Relaxed crystal structures

Zn2GaSbN4 (Pc), relaxed in r2SCAN:
{"group": "Pn", "cell": {"a": 6.586, "b": 5.659, "c": 5.345, "beta": 90.02}, "sites": [["Zn", "2a", 0.25, 0.3364, 0.995], ["Zn", "2a", 0.5003, 0.8297, 0.9957], ["Ga", "2a", 0.75, 0.3323, 0.9955], ["Sb", "2a", -0.0006, 0.8321, 0.9964], ["N", "2a", 0.2454, 0.6736, 0.8599], ["N", "2a", 0.7544, 0.6565, 0.878], ["N", "2a", 0.9914, 0.166, 0.8786], ["N", "2a", 0.5081, 0.1754, 0.8704]]}

Zn2GaSbN4 (Pna21), relaxed in r2SCAN:
{"group": "Pbn2_1", "cell": {"a": 6.584, "b": 11.312, "c": 5.346}, "sites": [["Zn", "4a", -0.0039, 0.1672, -0.0006], ["Ga", "4a", 0.4961, 0.1672, -0.0001], ["Sb", "4a", 0.2447, 0.4159, 0.0006], ["Zn", "4a", 0.7479, 0.415, 0], ["N", "4a", -0.0079, 0.1696, 0.3823], ["N", "4a", 0.5009, 0.1657, 0.364], ["N", "4a", 0.2381, 0.412, 0.3746], ["N", "4a", 0.7534, 0.4168, 0.383]]}
